Relaxed structures from a DFT study of an adlayer of (CH3)3CN on Si-terminated TaSi2(10-12)

They can include metastable forms and reference structures, such as a clean host or a free molecule. Learned potentials proposed many of the starting structures, and made any amorphous part.

A slab (C28H63N7Si60Ta27), relaxed in rev-vdW-DF2 with the first 45 atoms held:
185
Lattice="14.3049 0 0 -4.6427 10.6756 0 0 0 27.5" pbc="T T F"
Si 10.787 1.638 6
Si 6.519 2.264 6.038
Si -0.298 5.197 6
Si 9.74 5.822 6.038
Si 2.923 8.755 6
Si -1.344 9.381 6.038
Si 13.721 0.529 6.488
Si 2.636 4.087 6.488
Si 5.857 7.646 6.488
Ta 8.317 0.564 6.88
Si 4.068 1.101 6.86
Ta 11.538 4.123 6.88
Si 7.289 4.66 6.86
Ta 0.454 7.681 6.88
Si 10.509 8.218 6.86
Ta 0.257 3.004 7.31
Ta 3.478 6.563 7.31
Ta 6.698 10.121 7.31
Ta 1.67 0.107 7.74
Ta 4.891 3.665 7.74
Ta 8.112 7.224 7.74
Si 9.069 3.049 7.759
Si -2.015 6.607 7.759
Si 1.205 10.166 7.759
Si 12.182 1.921 8.132
Si 1.098 5.48 8.132
Si 4.319 9.038 8.132
Si 6.761 2.045 8.581
Si 2.493 2.671 8.62
Si 9.981 5.604 8.581
Si 5.714 6.229 8.62
Si -1.103 9.162 8.581
Si 8.935 9.788 8.62
Si 9.695 0.936 9.069
Si -1.389 4.494 9.069
Si 1.831 8.053 9.069
Si 0.042 1.508 9.442
Si 3.263 5.067 9.442
Si 6.483 8.625 9.442
Ta 4.291 0.971 9.461
Ta 7.512 4.53 9.461
Ta 10.733 8.088 9.461
Ta 10.536 3.411 9.891
Ta -0.548 6.97 9.891
Ta 2.672 10.528 9.891
Si 5.03 3.459 10.286
Ta 0.838 4.066 10.309
Si 8.242 7.018 10.286
Ta 4.09 7.632 10.315
Si -2.841 10.578 10.319
Ta 11.947 0.541 10.35
Si 8.165 2.324 10.695
Si 11.39 5.865 10.696
Si 0.326 9.406 10.701
Si 4.934 10.184 11.102
Si 2.686 2.492 11.221
Si 1.704 6.649 11.229
Si 12.788 3.111 11.254
Si 5.937 6.034 11.258
Si 9.148 9.619 11.327
Si 5.729 1.35 11.61
Si 8.925 4.897 11.632
Si -2.119 8.478 11.616
Ta 3.546 4.964 11.961
Ta 6.701 8.509 12.041
Ta 0.326 1.408 12.097
Si -0.735 5.529 12.12
Si 2.479 9.084 12.093
Si 10.299 1.981 12.19
Ta 3.387 0.253 12.315
Ta 6.552 3.797 12.345
Ta 9.775 7.334 12.265
Si 12.193 0.607 12.94
Si 1.239 4.397 12.922
Ta 0.134 7.97 12.881
Ta 7.834 0.994 13.007
Ta 11.154 4.504 13.022
Si 4.219 7.533 12.976
Si 4.225 2.686 13.086
Si 7.527 6.251 13.138
Si -3.429 9.722 13.284
Si 4.899 9.844 13.476
Si -2.386 7.088 13.582
Si 0.931 10.334 13.59
Si 8.705 3.562 13.704
Si 12.964 2.859 13.755
N 0.461 3.06 13.903
N 6.704 9.958 13.854
N 7.417 4.85 14.281
Si 2.198 7.169 14.583
N -3.016 8.519 14.578
N 6.676 0.473 14.656
H 5.279 6.21 14.746
N 11.966 3.708 14.873
H 2.728 1.945 14.995
H 8.718 8.639 15.058
H 2.954 3.704 15.246
H -0.385 8.367 15.269
C 6.894 9.799 15.345
H 0.505 0.958 15.362
C 0.891 3.02 15.366
H 4.9 4.632 15.4
H 5.985 7.816 15.368
H 8.967 10.34 15.407
H -1.402 10.526 15.357
H 7.826 7.168 15.507
H 11.727 1.263 15.607
C 2.382 2.82 15.56
C 5.492 5.54 15.589
C 8.338 9.48 15.647
H 5.448 2.524 15.714
H -0.501 4.666 15.691
H 1.217 5.131 15.663
C 6.962 5.18 15.69
H -1.222 6.861 15.707
H 10.086 0.62 15.752
H 9.96 2.453 15.849
H 13.42 1.885 15.912
H 11.128 5.92 15.896
C -2.42 8.711 15.939
C 5.942 8.756 15.911
H 4.895 9.103 15.885
C 11.135 0.428 15.992
C 0.202 1.817 15.967
H 9.433 4.124 16.001
C 0.507 4.359 15.982
C -1.113 7.914 15.98
C 6.48 0.625 16.115
H 4.404 1.165 16.084
N 2.529 6.888 16.132
H 1.71 0.106 16.23
H 8.377 1.673 16.181
H 8.887 5.972 16.242
C 7.847 6.317 16.187
C -2.044 10.161 16.174
C 5.349 1.638 16.348
H 7.262 3.106 16.259
C 11.529 3.848 16.329
C 10.097 3.366 16.422
H 0.399 9.716 16.404
H 5.14 6.015 16.506
H 2.081 9.182 16.523
H 2.587 2.649 16.628
C 7.093 4.066 16.736
C 11.508 5.314 16.73
H 8.452 9.251 16.715
C 7.809 0.965 16.782
H 10.234 7.535 16.82
C 1.388 9.998 16.756
H 8.409 0.049 16.879
H 0.474 1.659 17.022
H -1.81 5.674 17.036
H -0.65 7.959 16.974
H 6.198 8.58 16.965
H 11.236 0.371 17.087
H 0.574 4.316 17.075
C -3.356 8.309 17.106
H -1.511 10.265 17.132
H 7.536 6.652 17.189
H 6.172 3.996 17.328
H 3.834 4.824 17.314
H 5.293 1.944 17.406
H 7.913 4.254 17.436
H -3.925 9.184 17.447
H 12.224 2.06 17.489
C 12.289 3.149 17.49
H 9.803 3.189 17.467
H -0.972 3.445 17.578
H 10.834 5.444 17.591
C 2.647 6.68 17.562
H 7.661 1.382 17.791
H 0.509 6.335 17.883
H 4.719 7.34 17.866
H 3.537 8.669 17.881
H 1.336 10.128 17.85
H 2.211 4.551 17.959
C 3.064 5.237 17.968
H -2.768 7.947 17.963
C 3.707 7.627 18.176
H 1.027 8.004 18.245
C 1.315 6.949 18.305
H 11.786 3.49 18.408
H 3.455 5.253 18.998
H 3.663 7.568 19.276
H 1.424 6.687 19.37

A slab (C28H63N7Si60Ta27), relaxed in rev-vdW-DF2 with the first 45 atoms held:
185
Lattice="14.3049 0 0 -4.6427 10.6756 0 0 0 27.5" pbc="T T F"
Si 10.787 1.638 6
Si 6.519 2.264 6.038
Si -0.298 5.197 6
Si 9.74 5.822 6.038
Si 2.923 8.755 6
Si -1.344 9.381 6.038
Si 13.721 0.529 6.488
Si 2.636 4.087 6.488
Si 5.857 7.646 6.488
Ta 8.317 0.564 6.88
Si 4.068 1.101 6.86
Ta 11.538 4.123 6.88
Si 7.289 4.66 6.86
Ta 0.454 7.681 6.88
Si 10.509 8.218 6.86
Ta 0.257 3.004 7.31
Ta 3.478 6.563 7.31
Ta 6.698 10.121 7.31
Ta 1.67 0.107 7.74
Ta 4.891 3.665 7.74
Ta 8.112 7.224 7.74
Si 9.069 3.049 7.759
Si -2.015 6.607 7.759
Si 1.205 10.166 7.759
Si 12.182 1.921 8.132
Si 1.098 5.48 8.132
Si 4.319 9.038 8.132
Si 6.761 2.045 8.581
Si 2.493 2.671 8.62
Si 9.981 5.604 8.581
Si 5.714 6.229 8.62
Si -1.103 9.162 8.581
Si 8.935 9.788 8.62
Si 9.695 0.936 9.069
Si -1.389 4.494 9.069
Si 1.831 8.053 9.069
Si 0.042 1.508 9.442
Si 3.263 5.067 9.442
Si 6.483 8.625 9.442
Ta 4.291 0.971 9.461
Ta 7.512 4.53 9.461
Ta 10.733 8.088 9.461
Ta 10.536 3.411 9.891
Ta -0.548 6.97 9.891
Ta 2.672 10.528 9.891
Ta 11.927 0.507 10.293
Si 5.038 3.455 10.296
Ta 0.854 4.099 10.347
Si 8.262 7.012 10.307
Ta 4.09 7.642 10.286
Si -2.802 10.573 10.338
Si 8.168 2.308 10.7
Si 11.373 5.856 10.711
Si 0.331 9.417 10.706
Si 4.922 10.18 11.101
Si 2.696 2.495 11.213
Si 12.787 3.071 11.212
Si 1.692 6.667 11.215
Si 5.934 6.033 11.254
Si 9.154 9.581 11.311
Si 5.641 1.352 11.723
Si 8.961 4.882 11.655
Si -2.13 8.506 11.695
Ta 3.528 5.009 11.939
Ta 0.269 1.326 12.032
Ta 6.701 8.517 12.002
Si -0.799 5.515 12.054
Si 2.474 9.042 12.105
Si 10.318 1.945 12.154
Ta 6.597 3.793 12.332
Ta 9.816 7.311 12.321
Ta 3.286 0.366 12.534
Si 12.222 0.518 12.867
Si 4.236 7.462 12.928
Ta 0.111 7.926 12.876
Ta 7.836 0.984 12.992
Ta 11.228 4.384 13.007
Si 1.206 4.788 13.139
Si 7.524 6.259 13.126
Si 4.216 2.887 13.151
Si -3.469 9.68 13.399
Si 4.885 9.761 13.466
Si -0.719 3.176 13.585
Si 8.744 3.563 13.739
Si -2.301 7.124 13.723
Si 1.005 10.254 13.719
N 6.678 9.934 13.819
N 3.353 1.743 14.114
N 7.412 4.852 14.245
N 12.256 3.542 14.65
H 8.419 8.139 14.619
N -3.098 8.486 14.718
N 6.756 0.456 14.752
H 4.807 4.872 14.816
H 5.467 6.472 14.877
Si 1.314 6.712 14.919
H 9.143 9.728 14.928
H 0.877 1.395 15.143
C 8.388 9.017 15.276
C 7.066 9.708 15.258
H 1.181 3.13 15.433
C 5.42 5.529 15.436
H 9.241 0.653 15.517
H 12.767 0.894 15.477
C 2.967 1.913 15.526
H -1.409 5.816 15.535
H 3.286 8.867 15.453
C 6.821 4.992 15.615
H 5.789 7.964 15.568
C 1.473 2.111 15.729
H 6.585 2.827 15.711
H -1.783 10.507 15.723
H 11.043 1.026 15.848
H 3.21 4.052 15.829
H 10.225 4.763 15.826
H -0.777 8.935 15.829
C 11.914 0.371 15.931
H 4.475 0.485 15.941
H 4.713 3.085 15.902
H 7.7 6.939 15.976
C 6.032 8.913 16.045
C 7.232 0.153 16.147
C 12.19 3.853 16.116
C 3.423 0.64 16.18
C 3.656 3.103 16.161
H -0.178 4.759 16.222
C -2.925 8.508 16.238
H 5.113 9.476 16.188
C 6.878 3.67 16.35
C -1.227 5.063 16.314
H 11.069 6.373 16.295
H 8.641 8.721 16.292
H 1.707 8.877 16.264
C 2.71 9.319 16.275
C 8.581 0.827 16.375
H 10.2 3.095 16.402
H 4.922 5.714 16.389
N 1.638 6.343 16.433
H -3.837 10.546 16.365
H 8.473 1.904 16.482
C 10.727 4.056 16.495
C 7.627 5.968 16.461
H 8.633 5.578 16.634
H -1.075 7.378 16.557
C -1.407 8.415 16.556
H 7.906 3.512 16.697
H 1.246 1.988 16.798
H -0.682 2.303 16.78
C 10.762 7.255 16.85
H 9.673 7.297 16.857
H 12.141 0.201 16.993
H 6.44 8.693 17.045
C -3.573 9.7 16.999
C 12.737 2.83 17.137
H 5.895 1.577 17.223
H 6.241 3.703 17.246
H 3.182 9.047 17.23
H 9.058 0.442 17.29
H 3.29 0.641 17.271
C 6.329 0.581 17.334
H 3.571 3.049 17.259
H -1.363 5.514 17.307
H 11.978 2.111 17.449
H 7.139 6.108 17.44
H 10.64 4.405 17.537
H 9.821 9.386 17.524
H 0.878 10.539 17.51
H -1.21 8.823 17.557
H 3.846 7.178 17.676
H 1.751 4.03 17.773
H -2.889 10.064 17.773
H 3.903 5.414 17.937
C 1.875 6.218 17.853
H 11.105 7.148 17.893
H -1.277 3.386 18.041
H 6.956 0.587 18.24
C 3.375 6.339 18.202
C 1.406 4.851 18.408
H 1.402 8.311 18.369
H 0.313 4.804 18.477
H 0.023 7.189 18.479
C 1.101 7.294 18.649
H 3.495 6.49 19.286
H 1.812 4.706 19.421
H 1.291 7.162 19.726

A slab (C28H63N7Si60Ta27), relaxed in rev-vdW-DF2 with the first 45 atoms held:
185
Lattice="14.3049 0 0 -4.6427 10.6756 0 0 0 27.5" pbc="T T F"
Si 10.787 1.638 6
Si 6.519 2.264 6.038
Si -0.298 5.197 6
Si 9.74 5.822 6.038
Si 2.923 8.755 6
Si -1.344 9.381 6.038
Si 13.721 0.529 6.488
Si 2.636 4.087 6.488
Si 5.857 7.646 6.488
Ta 8.317 0.564 6.88
Si 4.068 1.101 6.86
Ta 11.538 4.123 6.88
Si 7.289 4.66 6.86
Ta 0.454 7.681 6.88
Si 10.509 8.218 6.86
Ta 0.257 3.004 7.31
Ta 3.478 6.563 7.31
Ta 6.698 10.121 7.31
Ta 1.67 0.107 7.74
Ta 4.891 3.665 7.74
Ta 8.112 7.224 7.74
Si 9.069 3.049 7.759
Si -2.015 6.607 7.759
Si 1.205 10.166 7.759
Si 12.182 1.921 8.132
Si 1.098 5.48 8.132
Si 4.319 9.038 8.132
Si 6.761 2.045 8.581
Si 2.493 2.671 8.62
Si 9.981 5.604 8.581
Si 5.714 6.229 8.62
Si -1.103 9.162 8.581
Si 8.935 9.788 8.62
Si 9.695 0.936 9.069
Si -1.389 4.494 9.069
Si 1.831 8.053 9.069
Si 0.042 1.508 9.442
Si 3.263 5.067 9.442
Si 6.483 8.625 9.442
Ta 4.291 0.971 9.461
Ta 7.512 4.53 9.461
Ta 10.733 8.088 9.461
Ta 10.536 3.411 9.891
Ta -0.548 6.97 9.891
Ta 2.672 10.528 9.891
Ta 11.932 0.507 10.311
Si 5.033 3.45 10.293
Ta 0.855 4.109 10.345
Si 8.261 7.008 10.311
Ta 4.09 7.648 10.29
Si -2.803 10.575 10.331
Si 8.176 2.305 10.699
Si 11.364 5.856 10.703
Si 0.338 9.422 10.707
Si 4.926 10.181 11.109
Si 2.675 2.492 11.223
Si 12.785 3.065 11.207
Si 1.698 6.684 11.21
Si 5.932 6.031 11.252
Si 9.155 9.566 11.296
Si 5.635 1.356 11.746
Si 8.956 4.88 11.662
Si -2.139 8.513 11.683
Ta 3.528 5.003 11.941
Ta 0.268 1.323 12.025
Si -0.812 5.536 12.041
Ta 6.703 8.509 12.008
Si 2.48 9.053 12.126
Si 10.332 1.944 12.175
Ta 6.59 3.788 12.32
Ta 9.814 7.3 12.335
Ta 3.286 0.35 12.531
Si 12.245 0.486 12.901
Si 4.253 7.456 12.926
Ta 0.109 7.945 12.878
Ta 7.85 0.989 12.989
Ta 11.233 4.408 13.002
Si 7.514 6.243 13.137
Si 4.172 2.86 13.153
Si 1.225 4.98 13.162
Si -3.519 9.695 13.347
Si -0.643 3.288 13.529
Si 4.907 9.77 13.477
Si -2.293 7.146 13.69
Si 8.733 3.572 13.754
Si 1.017 10.284 13.762
N 6.711 9.883 13.855
N 3.366 1.684 14.156
N 7.32 4.814 14.233
N 12.335 3.624 14.609
N -3.238 8.466 14.656
N 6.768 0.515 14.772
H 0.708 1.789 14.853
H 4.696 5.498 14.947
Si 1.245 6.918 14.994
H 8.973 8.719 14.979
H 5.871 6.792 15.119
H 7.633 7.587 15.145
H 5.293 3.23 15.196
H 1.451 0.257 15.317
H 3.336 9 15.343
C 7.033 9.637 15.32
H 1.775 3.887 15.395
H 13.166 0.522 15.458
H 9.265 1.081 15.537
C 2.769 1.932 15.487
C 8.034 8.541 15.5
C 1.4 1.319 15.569
H 3.524 4.003 15.577
C 6.666 4.841 15.583
C 5.536 5.849 15.561
H -2.005 5.935 15.635
H 11.496 1.084 15.664
H 5.313 8.345 15.728
C 12.191 0.263 15.893
H 6.817 2.702 15.85
C 2.647 3.412 15.86
C 6.077 3.495 15.913
H 10.386 6.326 15.901
H 10.212 4.228 16.045
C 12.342 3.853 16.086
H -0.399 5.314 16.051
H -1.144 9.236 16.067
C 5.818 9.223 16.133
H 3.839 0.224 16.246
C 7.31 0.256 16.156
H -1.079 7.493 16.211
C -3.123 8.369 16.194
C 2.859 9.422 16.236
H 5.107 10.033 16.208
C -1.464 5.258 16.299
H 1.863 8.978 16.319
C 8.57 1.105 16.389
H 8.235 6.089 16.418
C 3.669 1.269 16.515
H 4.63 1.769 16.52
H 8.306 2.157 16.548
N 1.511 6.596 16.526
C -1.627 8.374 16.539
H 1.001 1.424 16.581
H 10.638 2.613 16.632
H 0.041 3.221 16.577
C 10.937 3.668 16.647
H 5.176 6.047 16.575
H 8.219 8.445 16.575
C 7.676 5.191 16.675
C 10.489 7.083 16.686
H 9.691 9.955 16.714
H 13.147 1.935 16.837
H 8.392 4.372 16.827
C -0.982 3.004 16.894
H 5.641 3.53 16.924
H 12.291 0.181 16.986
H 2.537 3.489 16.95
H 9.493 7.308 17.065
H 3.428 9.116 17.124
C -3.7 9.496 17.088
H 6.146 8.97 17.156
H 9.09 0.778 17.303
H -1.585 5.586 17.339
H -2.965 10.279 17.281
C 6.443 0.544 17.409
H 0.872 10.641 17.416
H 3.239 1.318 17.53
H 11.043 6.653 17.529
H 6.229 1.602 17.576
H 7.153 5.364 17.63
H -1.517 8.46 17.631
H 10.89 4.025 17.688
H 3.629 5.358 17.792
H 3.85 7.13 17.769
C 1.772 6.489 17.944
H -1.066 3.299 17.952
H 1.223 4.362 18.041
H -3.929 9.037 18.064
C 3.275 6.308 18.215
H 7.038 0.204 18.272
H 0.234 7.941 18.497
H 1.875 8.628 18.476
C 1.039 5.291 18.587
H -0.044 5.464 18.62
C 1.289 7.738 18.718
H 3.467 6.297 19.3
H 1.391 5.162 19.622
H 1.384 7.554 19.8

A slab (Si60Ta27), relaxed in rev-vdW-DF2 with the first 45 atoms held:
87
Lattice="14.3049 0 0 -4.6427 10.6756 0 0 0 27.5" pbc="T T F"
Si 10.787 1.638 6
Si 6.519 2.264 6.038
Si -0.298 5.197 6
Si 9.74 5.822 6.038
Si 2.923 8.755 6
Si -1.344 9.381 6.038
Si 13.721 0.529 6.488
Si 2.636 4.087 6.488
Si 5.857 7.646 6.488
Ta 8.317 0.564 6.88
Si 4.068 1.101 6.86
Ta 11.538 4.123 6.88
Si 7.289 4.66 6.86
Ta 0.454 7.681 6.88
Si 10.509 8.218 6.86
Ta 0.257 3.004 7.31
Ta 3.478 6.563 7.31
Ta 6.698 10.121 7.31
Ta 1.67 0.107 7.74
Ta 4.891 3.665 7.74
Ta 8.112 7.224 7.74
Si 9.069 3.049 7.759
Si -2.015 6.607 7.759
Si 1.205 10.166 7.759
Si 12.182 1.921 8.132
Si 1.098 5.48 8.132
Si 4.319 9.038 8.132
Si 6.761 2.045 8.581
Si 2.493 2.671 8.62
Si 9.981 5.604 8.581
Si 5.714 6.229 8.62
Si -1.103 9.162 8.581
Si 8.935 9.788 8.62
Si 9.695 0.936 9.069
Si -1.389 4.494 9.069
Si 1.831 8.053 9.069
Si 0.042 1.508 9.442
Si 3.263 5.067 9.442
Si 6.483 8.625 9.442
Ta 4.291 0.971 9.461
Ta 7.512 4.53 9.461
Ta 10.733 8.088 9.461
Ta 10.536 3.411 9.891
Ta -0.548 6.97 9.891
Ta 2.672 10.528 9.891
Ta 11.949 0.514 10.301
Si 5.046 3.443 10.312
Ta 0.865 4.073 10.302
Si 8.267 7 10.312
Ta 4.086 7.631 10.301
Si -2.817 10.559 10.312
Si 8.179 2.325 10.697
Si 11.4 5.884 10.697
Si 0.315 9.443 10.697
Si 12.777 3.084 11.174
Si 1.693 6.643 11.174
Si 4.914 10.2 11.173
Si 2.701 2.459 11.258
Si 5.921 6.017 11.259
Si 9.143 9.576 11.259
Si 5.649 1.36 11.713
Si 8.87 4.919 11.713
Si -2.215 8.477 11.713
Ta 0.287 1.41 12.023
Ta 3.507 4.968 12.022
Ta 6.729 8.527 12.022
Si 10.403 1.926 12.21
Si -0.682 5.485 12.209
Si 2.539 9.044 12.211
Ta 3.324 0.231 12.386
Ta 6.545 3.788 12.386
Ta 9.765 7.347 12.387
Ta 7.913 0.914 12.84
Ta 11.134 4.473 12.84
Ta 0.049 8.033 12.839
Si 12.208 0.265 12.942
Si 1.125 3.824 12.943
Si 4.345 7.383 12.942
Si 4.157 2.668 13.238
Si 7.377 6.226 13.238
Si -3.707 9.785 13.238
Si 12.764 2.646 13.576
Si 8.868 3.314 13.62
Si 1.677 6.202 13.576
Si -2.218 6.873 13.62
Si 4.901 9.761 13.575
Si 1.002 10.432 13.62
